Relaxed point defects in Cd2Sn2SbAs3 (C2)

Each is one defect in a periodic cell, named by the atoms that it adds and removes. Nearby atoms may have rearranged, and its site needn't be the most stable one. Unless it was free, the lattice is the bulk crystal's, which may come from another functional.

In in place of one Cd atom (As18Cd11InSb6Sn12, charge +1), relaxed in r2SCAN+rVV10:
48
Lattice="4.025 -9.3013 5.5747 4.025 9.3013 5.5747 -5.5963 0 11.1532" pbc="T T T"
As 1.34 4.575 4.143
As 1.334 -1.645 4.157
In -0.667 -0.025 4.848
Sb 4.021 -4.717 5.581
Cd 1.857 -3.124 6.333
Cd 1.902 3.114 6.279
As -0.08 1.461 6.997
Sn 4.717 -6.339 7.745
Sn 4.702 -0.15 7.735
Sn 4.659 6.053 7.717
As 2.636 -7.834 8.355
As 2.64 -1.631 8.352
As 2.619 4.562 8.368
Sn 0.552 -6.359 9.013
Sn 0.577 -0.174 8.992
Sn 0.561 6.051 8.955
As -1.466 -1.644 9.716
As 5.362 1.453 9.722
As -1.461 4.553 9.705
Cd 3.39 -3.096 10.408
Cd -3.426 0.001 10.421
Cd 3.385 3.076 10.411
Sb 1.226 -4.697 11.143
Sb 1.215 1.487 11.138
Sb 1.182 7.675 11.162
Cd -0.942 -3.098 11.882
Cd 5.878 -0.027 11.869
Cd -0.928 3.107 11.874
As 3.9 -1.636 12.573
As -2.892 1.461 12.579
As 3.93 4.525 12.577
Sn 1.873 -6.345 13.293
Sn 1.86 -0.15 13.304
Sn 1.919 6.036 13.324
As -0.168 -7.828 13.948
As -0.194 -1.637 13.946
As -0.165 4.58 13.923
Sn -2.233 -6.349 14.569
Sn -2.223 -0.115 14.574
Sn -2.22 6.062 14.559
As 2.538 1.457 15.286
Cd 0.589 -3.112 15.992
Cd 0.599 3.133 15.993
Sb -1.544 1.499 16.737
Sb -1.567 7.701 16.718
Cd 3.062 0.042 17.466
As 1.132 -1.648 18.149
As 1.117 4.574 18.175

In in place of one Cd atom (As18Cd11InSb6Sn12, charge -1), loosely relaxed in r2SCAN+rVV10:
48
Lattice="4.025 -9.3013 5.5747 4.025 9.3013 5.5747 -5.5963 0 11.1532" pbc="T T T"
As 1.274 -1.754 4.038
As 1.339 4.489 4.133
In 0.152 0.668 4.542
Sb 3.984 -4.659 5.539
Sb 4.019 7.665 5.584
Cd 1.802 -3.063 6.316
Cd 1.68 2.895 6.317
As -0.345 1.35 7.169
Sn 4.627 -6.346 7.687
Sn 4.698 -0.097 7.679
Sn 4.664 5.899 7.673
As 2.466 -7.793 8.204
As 2.513 4.517 8.276
As 2.642 -1.604 8.353
Sn 0.458 -6.347 8.954
Sn 0.55 -0.186 9.104
Sn 0.625 6.146 9.098
As 5.257 1.462 9.719
As -1.485 -1.703 9.798
As -1.453 4.683 9.851
Cd 3.404 -3.152 10.357
Cd -3.436 -0.008 10.396
Cd 3.335 3.177 10.391
Sb 1.633 7.959 11.035
Sb 1.244 -4.766 11.149
Sb 1.225 1.515 11.208
Cd 5.789 -0.11 11.811
Cd -0.945 -3.227 11.906
Cd -0.974 3.084 11.929
As 3.869 -1.738 12.588
As -2.942 1.434 12.578
As 3.847 4.617 12.575
Sn 1.866 6.213 13.237
Sn 1.895 -0.175 13.315
Sn 1.845 -6.234 13.48
As -0.168 -1.671 13.895
As -0.159 4.664 13.887
As -0.205 -7.781 13.973
Sn -2.246 -0.224 14.529
Sn -2.304 -6.377 14.589
Sn -2.264 6.066 14.552
As 2.537 1.398 15.321
Cd 0.571 3.066 15.869
Cd 0.564 -3.019 16.042
Sb -1.605 1.493 16.646
Cd 3.322 -0.033 17.452
As 1.118 4.417 18.098
As 1.208 -1.565 18.168

In in place of one Cd atom (As18Cd11InSb6Sn12, atomic moments summing to 0.6 μB), loosely relaxed in HSE06:
48
Lattice="4.025 -9.3013 5.5747 4.025 9.3013 5.5747 -5.5963 0 11.1532" pbc="T T T"
As 1.322 -1.621 4.12
As 1.332 4.593 4.123
In -0.677 -0.019 4.856
Sb 4.012 -4.754 5.576
Cd 1.906 3.103 6.241
Cd 1.888 -3.092 6.286
As -0.099 1.473 6.988
Sn 4.692 -0.138 7.745
Sn 4.666 6.032 7.731
Sn 4.712 -6.34 7.751
As 2.599 4.562 8.348
As 2.631 -7.826 8.361
As 2.641 -1.628 8.351
Sn 0.552 6.057 8.93
Sn 0.544 -6.345 8.969
Sn 0.573 -0.168 8.957
As -1.476 -1.617 9.692
As 5.342 1.481 9.71
As -1.487 4.593 9.693
Cd 3.362 -3.096 10.431
Cd -3.457 0.011 10.433
Cd 3.346 3.099 10.429
Sb 1.219 -4.739 11.133
Sb 1.208 1.453 11.13
Sb 1.184 7.664 11.134
Cd -0.912 -3.084 11.844
Cd 5.917 -0.013 11.839
Cd -0.909 3.125 11.834
As 3.919 -1.608 12.57
As -2.882 1.488 12.575
As 3.932 4.578 12.569
Sn 1.865 -6.336 13.312
Sn 1.87 -0.145 13.31
Sn 1.902 6.057 13.315
As -0.18 -7.825 13.935
As -0.188 -1.626 13.932
As -0.172 4.591 13.915
Sn -2.241 -6.351 14.546
Sn -2.224 -0.115 14.541
Sn -2.227 6.074 14.537
As 2.529 1.49 15.26
Cd 0.546 -3.091 16.015
Cd 0.569 3.145 16.01
Sb -1.549 1.467 16.72
Sb -1.561 7.661 16.721
Cd 3.082 0.055 17.419
As 1.13 -1.614 18.153
As 1.141 4.586 18.171

In in place of one Cd atom (As18Cd11InSb6Sn12, charge -1), relaxed in HSE06:
48
Lattice="4.025 -9.3013 5.5747 4.025 9.3013 5.5747 -5.5963 0 11.1532" pbc="T T T"
As 1.297 -1.753 4.033
As 1.341 4.502 4.121
In 0.133 0.649 4.565
Sb 3.988 -4.691 5.546
Sb 4.015 7.641 5.58
Cd 1.821 -3.079 6.307
Cd 1.72 2.911 6.301
As -0.321 1.39 7.178
Sn 4.634 -6.35 7.695
Sn 4.695 -0.101 7.687
Sn 4.661 5.914 7.671
As 2.474 -7.782 8.207
As 2.52 4.535 8.287
As 2.637 -1.597 8.354
Sn 0.466 -6.34 8.954
Sn 0.548 -0.178 9.092
Sn 0.612 6.146 9.085
As 5.271 1.471 9.706
As -1.48 -1.689 9.779
As -1.454 4.688 9.832
Cd 3.387 -3.155 10.369
Cd -3.453 -0.016 10.407
Cd 3.316 3.16 10.401
Sb 1.608 7.917 11.043
Sb 1.24 -4.781 11.148
Sb 1.221 1.478 11.205
Cd 5.809 -0.104 11.803
Cd -0.933 -3.222 11.892
Cd -0.958 3.081 11.912
As 3.866 -1.717 12.591
As -2.944 1.442 12.584
As 3.847 4.614 12.582
Sn 1.869 6.197 13.244
Sn 1.89 -0.171 13.32
Sn 1.841 -6.235 13.468
As -0.178 -1.654 13.9
As -0.165 4.666 13.891
As -0.203 -7.777 13.974
Sn -2.255 -0.214 14.528
Sn -2.297 -6.37 14.583
Sn -2.265 6.07 14.554
As 2.545 1.413 15.31
Cd 0.56 3.065 15.887
Cd 0.543 -3.029 16.045
Sb -1.599 1.466 16.659
Cd 3.319 -0.033 17.447
As 1.11 4.437 18.109
As 1.191 -1.568 18.173
